Relaxed structures from a DFT study of Zn on Ir's site at the 1/2⟨110⟩ edge dislocation in Ir (Fm-3m)

They can include metastable forms and reference structures, such as a clean host or a free molecule. Learned potentials proposed many of the starting structures, and made any amorphous part.

The defect in the dipole's cell (Ir743Zn), relaxed in PBEsol with the first 502 atoms held:
744
Lattice="42.242 0 0 0.0701 26.5451 2.3458 0 0 9.383" pbc="T T T"
Ir 19.674 1.133 0.743
Ir 2.668 1.22 0.73
Ir 16.853 1.278 0.72
Ir 5.489 1.352 0.706
Ir 8.315 1.439 0.677
Ir 11.181 1.449 0.669
Ir 14.026 1.4 0.69
Ir 28.224 7.383 0.734
Ir 25.526 7.457 0.736
Ir 22.84 7.565 0.741
Ir 41.702 7.654 0.747
Ir 30.897 0.72 0.81
Ir 33.708 0.748 0.805
Ir 28.086 0.762 0.802
Ir 36.507 0.834 0.788
Ir 25.286 0.861 0.784
Ir 22.484 0.992 0.763
Ir 39.303 0.955 0.769
Ir 42.103 1.085 0.75
Ir 20.177 7.7 0.76
Ir 2.107 7.796 0.775
Ir 17.555 7.863 0.803
Ir 4.707 7.96 0.83
Ir 7.276 8.044 0.896
Ir 9.841 8.022 0.949
Ir 12.414 8.031 0.931
Ir 14.977 8.009 0.867
Ir 6.8 3.602 1.431
Ir 9.733 3.622 1.377
Ir 12.665 3.618 1.392
Ir 26.747 3.003 1.547
Ir 23.969 3.109 1.533
Ir 37.836 3.08 1.538
Ir 21.181 3.238 1.515
Ir 40.616 3.198 1.523
Ir 1.162 3.329 1.503
Ir 18.383 3.382 1.49
Ir 3.962 3.468 1.474
Ir 15.565 3.534 1.456
Ir 24.257 9.728 1.515
Ir 21.604 9.854 1.529
Ir 21.813 16.566 1.547
Ir 29.52 2.937 1.554
Ir 32.292 2.931 1.555
Ir 35.063 2.984 1.55
Ir 18.97 10.005 1.554
Ir 3.313 10.1 1.57
Ir 5.931 10.223 1.606
Ir 13.737 10.248 1.623
Ir 16.351 10.158 1.589
Ir 8.541 10.271 1.633
Ir 11.137 10.272 1.638
Ir 19.172 16.71 1.567
Ir 16.514 16.827 1.579
Ir 5.818 16.881 1.584
Ir 8.494 16.936 1.588
Ir 11.169 16.945 1.59
Ir 13.844 16.908 1.586
Ir 8.284 5.759 2.011
Ir 11.192 5.761 1.983
Ir 14.15 5.728 2.069
Ir 17.116 5.632 2.23
Ir 5.264 5.703 2.182
Ir 30.916 5.138 2.314
Ir 25.435 5.249 2.306
Ir 28.178 5.171 2.312
Ir 33.652 5.159 2.313
Ir 36.393 5.227 2.308
Ir 39.138 5.327 2.3
Ir 22.684 5.359 2.296
Ir 41.892 5.447 2.288
Ir 19.923 5.49 2.277
Ir 2.424 5.579 2.26
Ir 22.99 12.017 2.301
Ir 20.355 12.164 2.323
Ir 23.235 18.714 2.306
Ir 20.597 18.867 2.339
Ir 21.048 25.434 2.341
Ir 40.864 25.39 2.347
Ir 1.424 25.523 2.329
Ir 4.221 25.648 2.309
Ir 18.241 25.573 2.321
Ir 7.017 25.749 2.291
Ir 15.44 25.696 2.301
Ir 9.823 25.798 2.282
Ir 12.638 25.779 2.285
Ir 17.726 12.317 2.352
Ir 4.569 12.395 2.368
Ir 15.094 12.433 2.383
Ir 7.204 12.476 2.398
Ir 9.835 12.503 2.415
Ir 12.462 12.49 2.409
Ir 17.926 18.993 2.353
Ir 4.428 19.056 2.357
Ir 7.128 19.131 2.358
Ir 15.235 19.091 2.356
Ir 9.832 19.166 2.358
Ir 12.534 19.152 2.358
Ir 26.69 25.154 2.39
Ir 23.864 25.29 2.364
Ir 6.901 1.404 3.036
Ir 12.611 1.437 3.022
Ir 9.741 1.451 3.015
Ir 26.686 0.806 3.139
Ir 35.109 0.785 3.143
Ir 23.885 0.924 3.119
Ir 37.904 0.892 3.124
Ir 40.702 1.019 3.105
Ir 21.08 1.062 3.099
Ir 1.263 1.153 3.086
Ir 18.266 1.205 3.077
Ir 4.078 1.289 3.065
Ir 15.44 1.345 3.052
Ir 26.874 7.415 3.08
Ir 24.181 7.507 3.083
Ir 21.505 7.63 3.094
Ir 0.788 7.722 3.104
Ir 18.86 7.777 3.123
Ir 3.413 7.877 3.145
Ir 21.742 14.33 3.109
Ir 19.109 14.479 3.132
Ir 16.465 14.604 3.149
Ir 19.435 21.139 3.143
Ir 2.979 21.211 3.135
Ir 5.723 21.307 3.128
Ir 13.938 21.339 3.125
Ir 16.682 21.254 3.132
Ir 8.463 21.368 3.123
Ir 11.2 21.38 3.123
Ir 29.49 0.733 3.153
Ir 32.305 0.725 3.155
Ir 16.264 7.949 3.179
Ir 5.994 8.019 3.209
Ir 13.695 8.034 3.247
Ir 5.849 14.661 3.157
Ir 8.505 14.715 3.168
Ir 11.159 14.723 3.171
Ir 13.813 14.687 3.163
Ir 25.017 20.865 3.222
Ir 22.2 21.005 3.166
Ir 8.557 8.041 3.273
Ir 11.129 8.018 3.297
Ir 8.262 3.624 3.741
Ir 11.193 3.619 3.722
Ir 19.783 3.308 3.849
Ir 2.56 3.398 3.836
Ir 5.374 3.54 3.803
Ir 16.979 3.456 3.82
Ir 14.134 3.597 3.773
Ir 30.906 2.926 3.9
Ir 28.134 2.964 3.897
Ir 33.677 2.951 3.899
Ir 36.449 3.028 3.89
Ir 25.36 3.052 3.886
Ir 39.225 3.137 3.877
Ir 22.576 3.172 3.871
Ir 42.009 3.262 3.859
Ir 25.59 9.676 3.856
Ir 22.928 9.787 3.867
Ir 20.285 9.927 3.886
Ir 2.001 10.024 3.9
Ir 17.659 10.085 3.916
Ir 4.623 10.17 3.934
Ir 23.126 16.487 3.878
Ir 20.495 16.641 3.904
Ir 4.482 16.838 3.927
Ir 17.845 16.773 3.92
Ir 7.156 16.914 3.933
Ir 9.832 16.946 3.935
Ir 12.507 16.933 3.934
Ir 15.18 16.873 3.929
Ir 1.507 23.342 3.911
Ir 20.944 23.258 3.926
Ir 18.154 23.39 3.906
Ir 4.286 23.459 3.897
Ir 7.058 23.548 3.886
Ir 15.374 23.501 3.892
Ir 9.83 23.593 3.882
Ir 12.601 23.575 3.884
Ir 15.043 10.213 3.953
Ir 7.238 10.257 3.968
Ir 9.84 10.274 3.984
Ir 12.435 10.265 3.979
Ir 23.743 23.113 3.952
Ir 9.744 5.763 4.33
Ir 6.777 5.737 4.43
Ir 12.648 5.752 4.35
Ir 15.676 5.691 4.517
Ir 24.061 5.301 4.647
Ir 37.765 5.274 4.65
Ir 21.305 5.423 4.634
Ir 40.514 5.385 4.641
Ir 1.031 5.513 4.623
Ir 3.833 5.646 4.58
Ir 18.526 5.561 4.604
Ir 24.311 11.953 4.638
Ir 5.619 25.703 4.646
Ir 14.04 25.745 4.637
Ir 8.418 25.781 4.63
Ir 11.232 25.798 4.628
Ir 29.547 5.148 4.66
Ir 32.284 5.142 4.66
Ir 26.807 5.205 4.655
Ir 35.022 5.188 4.657
Ir 21.671 12.089 4.657
Ir 19.04 12.241 4.683
Ir 3.253 12.332 4.699
Ir 5.886 12.443 4.729
Ir 16.41 12.382 4.713
Ir 13.778 12.468 4.744
Ir 21.922 18.794 4.672
Ir 19.265 18.933 4.693
Ir 16.582 19.046 4.701
Ir 5.777 19.098 4.703
Ir 13.885 19.127 4.703
Ir 8.48 19.154 4.704
Ir 11.183 19.165 4.704
Ir 25.277 25.217 4.721
Ir 22.454 25.363 4.698
Ir 19.644 25.504 4.677
Ir 42.266 25.457 4.684
Ir 2.823 25.587 4.665
Ir 16.84 25.638 4.656
Ir 8.52 12.495 4.755
Ir 11.148 12.501 4.761
Ir 28.104 25.104 4.752
Ir 19.675 1.132 5.434
Ir 42.103 1.085 5.442
Ir 2.668 1.22 5.422
Ir 16.853 1.279 5.411
Ir 5.489 1.353 5.398
Ir 8.315 1.439 5.369
Ir 11.181 1.449 5.36
Ir 14.027 1.4 5.381
Ir 28.224 7.383 5.425
Ir 25.526 7.457 5.427
Ir 22.84 7.565 5.433
Ir 41.702 7.653 5.439
Ir 23.057 14.252 5.441
Ir 30.897 0.719 5.501
Ir 33.708 0.748 5.496
Ir 28.086 0.762 5.494
Ir 36.507 0.834 5.479
Ir 25.286 0.861 5.475
Ir 22.484 0.992 5.455
Ir 39.303 0.955 5.46
Ir 20.177 7.7 5.451
Ir 2.107 7.796 5.467
Ir 17.555 7.863 5.494
Ir 4.706 7.96 5.521
Ir 20.427 14.406 5.467
Ir 17.789 14.546 5.487
Ir 4.521 14.617 5.497
Ir 7.177 14.694 5.509
Ir 9.832 14.725 5.517
Ir 12.485 14.711 5.514
Ir 15.139 14.652 5.502
Ir 23.603 20.935 5.532
Ir 20.814 21.075 5.497
Ir 18.057 21.2 5.483
Ir 4.352 21.263 5.477
Ir 7.094 21.343 5.471
Ir 15.309 21.3 5.474
Ir 9.832 21.38 5.468
Ir 12.568 21.366 5.469
Ir 7.276 8.044 5.588
Ir 9.841 8.022 5.641
Ir 12.414 8.031 5.622
Ir 14.977 8.009 5.559
Ir 15.564 3.534 6.148
Ir 6.8 3.602 6.122
Ir 9.733 3.622 6.068
Ir 12.665 3.618 6.084
Ir 29.52 2.937 6.245
Ir 32.292 2.931 6.246
Ir 26.747 3.003 6.238
Ir 35.063 2.984 6.241
Ir 23.969 3.109 6.225
Ir 37.836 3.08 6.229
Ir 21.181 3.238 6.207
Ir 40.616 3.198 6.214
Ir 1.162 3.329 6.194
Ir 18.384 3.381 6.181
Ir 3.962 3.468 6.166
Ir 24.257 9.728 6.206
Ir 21.604 9.854 6.221
Ir 18.97 10.005 6.245
Ir 21.813 16.566 6.238
Ir 2.897 23.403 6.249
Ir 16.763 23.449 6.244
Ir 5.673 23.508 6.236
Ir 13.988 23.544 6.232
Ir 8.444 23.577 6.229
Ir 11.215 23.592 6.228
Ir 3.313 10.1 6.262
Ir 5.931 10.223 6.298
Ir 13.737 10.248 6.314
Ir 16.351 10.158 6.28
Ir 8.541 10.271 6.324
Ir 11.137 10.272 6.33
Ir 19.172 16.71 6.259
Ir 16.514 16.827 6.271
Ir 5.818 16.881 6.276
Ir 8.494 16.936 6.28
Ir 11.169 16.945 6.281
Ir 13.844 16.908 6.277
Ir 25.15 23.037 6.315
Ir 22.343 23.187 6.283
Ir 19.548 23.326 6.261
Ir 8.284 5.759 6.702
Ir 11.192 5.761 6.675
Ir 14.15 5.728 6.76
Ir 17.116 5.632 6.922
Ir 5.264 5.703 6.873
Ir 30.916 5.138 7.006
Ir 25.435 5.249 6.998
Ir 28.178 5.17 7.004
Ir 33.652 5.159 7.005
Ir 36.393 5.227 7
Ir 39.138 5.327 6.992
Ir 22.684 5.359 6.987
Ir 41.892 5.447 6.98
Ir 19.923 5.49 6.968
Ir 2.424 5.579 6.952
Ir 22.99 12.017 6.993
Ir 20.355 12.164 7.015
Ir 17.726 12.317 7.043
Ir 23.235 18.714 6.997
Ir 20.597 18.867 7.031
Ir 17.926 18.993 7.044
Ir 4.428 19.056 7.048
Ir 7.128 19.131 7.049
Ir 15.235 19.091 7.048
Ir 9.832 19.166 7.05
Ir 12.534 19.152 7.049
Ir 21.048 25.434 7.033
Ir 40.864 25.39 7.039
Ir 1.424 25.523 7.02
Ir 4.221 25.648 7.001
Ir 18.241 25.573 7.013
Ir 7.017 25.749 6.983
Ir 15.441 25.696 6.992
Ir 9.823 25.798 6.973
Ir 12.638 25.779 6.977
Ir 4.569 12.395 7.059
Ir 15.094 12.433 7.075
Ir 7.204 12.476 7.089
Ir 9.835 12.503 7.106
Ir 12.462 12.49 7.101
Ir 26.691 25.154 7.082
Ir 23.864 25.29 7.055
Ir 15.44 1.345 7.743
Ir 6.901 1.405 7.728
Ir 12.611 1.437 7.714
Ir 9.741 1.451 7.706
Ir 29.49 0.733 7.845
Ir 32.305 0.726 7.846
Ir 26.686 0.806 7.831
Ir 35.109 0.785 7.834
Ir 23.885 0.924 7.811
Ir 37.904 0.892 7.816
Ir 40.702 1.019 7.797
Ir 21.08 1.062 7.791
Ir 1.264 1.153 7.778
Ir 18.266 1.205 7.769
Ir 4.078 1.289 7.756
Ir 26.874 7.415 7.772
Ir 24.181 7.507 7.775
Ir 21.505 7.63 7.786
Ir 0.788 7.722 7.796
Ir 18.86 7.777 7.815
Ir 3.413 7.877 7.837
Ir 21.742 14.33 7.801
Ir 19.109 14.479 7.824
Ir 16.465 14.604 7.841
Ir 5.849 14.661 7.849
Ir 19.435 21.139 7.835
Ir 2.979 21.211 7.827
Ir 5.723 21.307 7.819
Ir 13.938 21.339 7.817
Ir 16.682 21.254 7.824
Ir 8.463 21.368 7.815
Ir 11.2 21.38 7.814
Ir 16.264 7.949 7.87
Ir 5.994 8.019 7.9
Ir 13.695 8.034 7.938
Ir 8.505 14.715 7.86
Ir 11.159 14.723 7.863
Ir 13.813 14.687 7.855
Ir 25.017 20.865 7.913
Ir 22.2 21.005 7.857
Ir 8.558 8.041 7.964
Ir 11.129 8.018 7.988
Ir 8.262 3.625 8.433
Ir 11.194 3.619 8.413
Ir 19.783 3.308 8.541
Ir 2.56 3.398 8.527
Ir 5.374 3.54 8.494
Ir 16.979 3.456 8.511
Ir 14.134 3.597 8.465
Ir 25.59 9.676 8.547
Ir 30.906 2.926 8.592
Ir 28.134 2.964 8.589
Ir 33.677 2.951 8.591
Ir 36.449 3.028 8.582
Ir 25.359 3.052 8.578
Ir 39.225 3.137 8.568
Ir 22.576 3.172 8.562
Ir 42.009 3.262 8.551
Ir 22.928 9.787 8.558
Ir 20.285 9.927 8.577
Ir 2.001 10.024 8.591
Ir 17.659 10.085 8.608
Ir 4.623 10.17 8.625
Ir 15.043 10.213 8.644
Ir 23.126 16.487 8.569
Ir 20.495 16.641 8.596
Ir 4.482 16.838 8.619
Ir 17.845 16.773 8.612
Ir 7.156 16.914 8.624
Ir 9.832 16.946 8.627
Ir 12.507 16.933 8.625
Ir 15.18 16.873 8.62
Ir 23.743 23.113 8.644
Ir 1.507 23.342 8.603
Ir 20.944 23.258 8.617
Ir 18.154 23.39 8.598
Ir 4.286 23.459 8.588
Ir 7.058 23.548 8.577
Ir 15.374 23.501 8.583
Ir 9.83 23.593 8.574
Ir 12.601 23.575 8.575
Ir 7.238 10.257 8.659
Ir 9.84 10.274 8.675
Ir 12.435 10.265 8.671
Ir 9.744 5.764 9.022
Ir 12.648 5.752 9.041
Ir 6.776 5.737 9.122
Ir 15.676 5.691 9.209
Ir 26.807 5.205 9.347
Ir 35.022 5.188 9.348
Ir 24.061 5.301 9.339
Ir 37.765 5.274 9.342
Ir 21.305 5.423 9.326
Ir 40.515 5.385 9.332
Ir 1.031 5.513 9.315
Ir 3.833 5.646 9.271
Ir 18.526 5.561 9.295
Ir 24.311 11.953 9.33
Ir 21.671 12.089 9.349
Ir 16.84 25.638 9.348
Ir 5.619 25.703 9.337
Ir 14.04 25.745 9.329
Ir 8.418 25.781 9.322
Ir 11.232 25.798 9.319
Ir 29.547 5.148 9.351
Ir 32.284 5.142 9.352
Ir 19.04 12.241 9.374
Ir 3.253 12.332 9.39
Ir 5.886 12.443 9.421
Ir 16.41 12.382 9.404
Ir 8.52 12.495 9.446
Ir 13.777 12.468 9.436
Ir 21.922 18.794 9.363
Ir 19.265 18.933 9.385
Ir 16.582 19.046 9.392
Ir 5.777 19.098 9.395
Ir 13.885 19.127 9.395
Ir 8.48 19.154 9.395
Ir 11.183 19.165 9.395
Ir 28.104 25.105 9.444
Ir 25.277 25.217 9.413
Ir 22.454 25.363 9.389
Ir 19.644 25.504 9.369
Ir 42.266 25.457 9.375
Ir 2.823 25.587 9.356
Ir 11.148 12.501 9.452
Ir 23.057 14.252 10.132
Ir 20.427 14.406 10.159
Ir 17.789 14.546 10.179
Ir 4.521 14.617 10.188
Ir 7.177 14.694 10.201
Ir 9.832 14.725 10.209
Ir 12.485 14.711 10.206
Ir 15.139 14.652 10.194
Ir 23.603 20.935 10.224
Ir 20.814 21.075 10.189
Ir 18.057 21.2 10.175
Ir 4.352 21.263 10.168
Ir 7.094 21.343 10.162
Ir 15.309 21.3 10.166
Ir 9.832 21.38 10.16
Ir 12.568 21.366 10.161
Ir 2.897 23.403 10.941
Ir 16.763 23.449 10.936
Ir 5.673 23.508 10.928
Ir 13.988 23.544 10.924
Ir 8.444 23.577 10.92
Ir 11.215 23.592 10.92
Ir 25.15 23.037 11.006
Ir 22.343 23.187 10.975
Ir 19.548 23.326 10.952
Ir 30.926 7.353 0.733
Ir 33.63 7.372 0.733
Ir 36.332 7.434 0.734
Ir 39.026 7.532 0.736
Ir 26.925 9.634 1.507
Ir 29.598 9.582 1.503
Ir 32.273 9.573 1.503
Ir 34.949 9.617 1.505
Ir 37.622 9.694 1.512
Ir 40.283 9.813 1.523
Ir 0.685 9.95 1.541
Ir 32.273 16.246 1.452
Ir 27.066 16.293 1.477
Ir 29.666 16.253 1.454
Zn 34.86 16.257 1.472
Ir 24.439 16.409 1.514
Ir 37.452 16.374 1.511
Ir 40.087 16.52 1.541
Ir 0.479 16.662 1.564
Ir 3.146 16.787 1.577
Ir 30.963 18.504 2.136
Ir 25.827 18.546 2.246
Ir 28.394 18.486 2.179
Ir 33.542 18.476 2.17
Ir 36.082 18.526 2.238
Ir 28.29 11.824 2.272
Ir 30.945 11.797 2.265
Ir 33.598 11.809 2.271
Ir 25.636 11.899 2.285
Ir 36.252 11.87 2.282
Ir 38.902 11.98 2.296
Ir 41.543 12.115 2.315
Ir 1.937 12.261 2.339
Ir 38.678 18.668 2.3
Ir 41.312 18.823 2.338
Ir 1.737 18.949 2.352
Ir 29.523 25.077 2.417
Ir 32.392 25.073 2.422
Ir 35.229 25.13 2.394
Ir 38.051 25.252 2.368
Ir 29.64 14.028 3.023
Ir 32.272 14.028 3.018
Ir 27.006 14.074 3.048
Ir 29.575 7.362 3.079
Ir 32.278 7.356 3.079
Ir 34.981 7.398 3.079
Ir 37.68 7.479 3.081
Ir 40.367 7.59 3.086
Ir 34.896 14.036 3.057
Ir 37.522 14.15 3.069
Ir 24.373 14.18 3.079
Ir 40.159 14.286 3.101
Ir 0.553 14.429 3.126
Ir 3.196 14.561 3.143
Ir 0.226 21.094 3.146
Ir 36.895 20.83 3.225
Ir 39.702 20.964 3.171
Ir 28.017 20.781 3.395
Ir 33.858 20.771 3.415
Ir 30.953 20.759 3.452
Ir 30.936 9.574 3.847
Ir 33.61 9.587 3.849
Ir 25.746 16.342 3.841
Ir 28.359 16.266 3.812
Ir 30.964 16.252 3.8
Ir 33.562 16.251 3.804
Ir 36.162 16.311 3.841
Ir 28.261 9.602 3.85
Ir 36.287 9.648 3.853
Ir 38.954 9.752 3.861
Ir 41.607 9.879 3.876
Ir 38.777 16.447 3.877
Ir 41.413 16.594 3.903
Ir 1.817 16.728 3.917
Ir 40.961 23.214 3.93
Ir 35.335 22.93 3.994
Ir 26.57 22.961 3.988
Ir 38.156 23.069 3.956
Ir 29.487 22.901 4.052
Ir 32.406 22.902 4.058
Ir 29.675 18.495 4.495
Ir 32.249 18.498 4.486
Ir 34.811 18.474 4.542
Ir 29.616 11.804 4.613
Ir 32.271 11.799 4.613
Ir 34.925 11.828 4.627
Ir 26.962 11.855 4.623
Ir 37.578 11.922 4.635
Ir 27.111 18.5 4.557
Ir 24.536 18.626 4.624
Ir 37.382 18.588 4.612
Ir 40.225 12.044 4.651
Ir 0.62 12.187 4.672
Ir 39.989 18.749 4.667
Ir 0.401 18.889 4.693
Ir 3.081 19.006 4.701
Ir 36.64 25.185 4.725
Ir 39.46 25.322 4.703
Ir 30.955 25.071 4.771
Ir 33.819 25.09 4.754
Ir 30.926 7.353 5.424
Ir 33.63 7.372 5.425
Ir 36.332 7.435 5.426
Ir 39.026 7.532 5.428
Ir 28.322 14.043 5.379
Ir 30.952 14.019 5.365
Ir 33.58 14.031 5.381
Ir 25.688 14.118 5.409
Ir 36.211 14.093 5.408
Ir 38.845 14.21 5.432
Ir 41.478 14.357 5.46
Ir 1.874 14.498 5.48
Ir 38.298 20.896 5.54
Ir 41.09 21.029 5.5
Ir 1.604 21.155 5.486
Ir 26.485 20.815 5.643
Ir 35.394 20.789 5.664
Ir 29.501 20.762 5.789
Ir 32.39 20.759 5.792
Ir 32.252 16.247 6.144
Ir 29.657 16.253 6.145
Ir 26.925 9.634 6.198
Ir 29.598 9.582 6.194
Ir 32.272 9.575 6.193
Ir 34.949 9.621 6.193
Ir 37.622 9.698 6.202
Ir 40.283 9.813 6.214
Ir 0.685 9.95 6.232
Ir 27.053 16.293 6.169
Ir 34.858 16.274 6.165
Ir 24.437 16.409 6.205
Ir 37.475 16.37 6.203
Ir 40.098 16.521 6.234
Ir 0.492 16.664 6.256
Ir 3.148 16.787 6.269
Ir 36.755 23.002 6.319
Ir 39.565 23.145 6.287
Ir 0.114 23.28 6.266
Ir 28.012 22.911 6.366
Ir 30.948 22.902 6.409
Ir 33.887 22.897 6.374
Ir 30.962 18.505 6.828
Ir 25.825 18.548 6.938
Ir 28.393 18.484 6.871
Ir 33.532 18.477 6.863
Ir 36.098 18.513 6.924
Ir 28.289 11.823 6.963
Ir 30.942 11.796 6.955
Ir 33.596 11.811 6.967
Ir 25.635 11.898 6.976
Ir 36.253 11.873 6.978
Ir 38.904 11.98 6.986
Ir 41.545 12.114 7.006
Ir 1.937 12.261 7.03
Ir 38.68 18.671 6.993
Ir 41.312 18.822 7.029
Ir 1.739 18.95 7.044
Ir 29.522 25.078 7.11
Ir 32.396 25.07 7.111
Ir 35.228 25.13 7.087
Ir 38.051 25.253 7.058
Ir 29.637 14.025 7.717
Ir 32.264 14.02 7.718
Ir 27.005 14.073 7.739
Ir 34.896 14.059 7.743
Ir 29.576 7.364 7.771
Ir 32.277 7.357 7.77
Ir 34.981 7.399 7.77
Ir 37.681 7.481 7.772
Ir 40.366 7.592 7.778
Ir 37.53 14.144 7.769
Ir 24.372 14.179 7.771
Ir 40.16 14.284 7.795
Ir 0.554 14.429 7.817
Ir 3.196 14.561 7.835
Ir 0.226 21.094 7.837
Ir 36.871 20.829 7.928
Ir 39.701 20.962 7.861
Ir 28.016 20.782 8.086
Ir 30.951 20.757 8.148
Ir 33.871 20.772 8.094
Ir 28.261 9.602 8.542
Ir 30.939 9.58 8.54
Ir 33.612 9.586 8.54
Ir 36.285 9.647 8.544
Ir 30.962 16.246 8.483
Ir 25.746 16.341 8.533
Ir 28.358 16.265 8.497
Ir 33.558 16.257 8.496
Ir 36.158 16.316 8.527
Ir 38.95 9.76 8.556
Ir 41.607 9.879 8.568
Ir 38.776 16.441 8.56
Ir 41.412 16.594 8.589
Ir 1.817 16.728 8.609
Ir 38.164 23.072 8.648
Ir 40.962 23.213 8.621
Ir 29.484 22.901 8.744
Ir 32.416 22.898 8.744
Ir 35.336 22.937 8.687
Ir 26.57 22.962 8.68
Ir 27.112 18.499 9.248
Ir 29.677 18.49 9.19
Ir 32.256 18.477 9.194
Ir 34.811 18.501 9.229
Ir 29.615 11.805 9.305
Ir 32.269 11.794 9.303
Ir 34.925 11.834 9.315
Ir 26.962 11.855 9.315
Ir 37.579 11.919 9.326
Ir 40.226 12.046 9.343
Ir 24.537 18.626 9.316
Ir 37.379 18.576 9.315
Ir 0.62 12.188 9.363
Ir 39.988 18.748 9.36
Ir 0.4 18.888 9.383
Ir 3.08 19.006 9.393
Ir 33.815 25.091 9.448
Ir 36.641 25.187 9.416
Ir 39.459 25.322 9.394
Ir 30.959 25.069 9.459
Ir 28.322 14.042 10.07
Ir 30.953 14.021 10.058
Ir 33.581 14.026 10.07
Ir 25.689 14.12 10.101
Ir 36.21 14.085 10.098
Ir 38.84 14.216 10.127
Ir 41.477 14.356 10.151
Ir 1.873 14.499 10.173
Ir 38.298 20.892 10.227
Ir 41.089 21.029 10.192
Ir 1.603 21.155 10.178
Ir 26.485 20.814 10.334
Ir 35.359 20.793 10.373
Ir 29.502 20.762 10.479
Ir 32.396 20.755 10.479
Ir 36.756 23.001 11.006
Ir 39.565 23.145 10.978
Ir 0.114 23.279 10.957
Ir 28.011 22.91 11.058
Ir 30.954 22.901 11.097
Ir 33.877 22.904 11.071
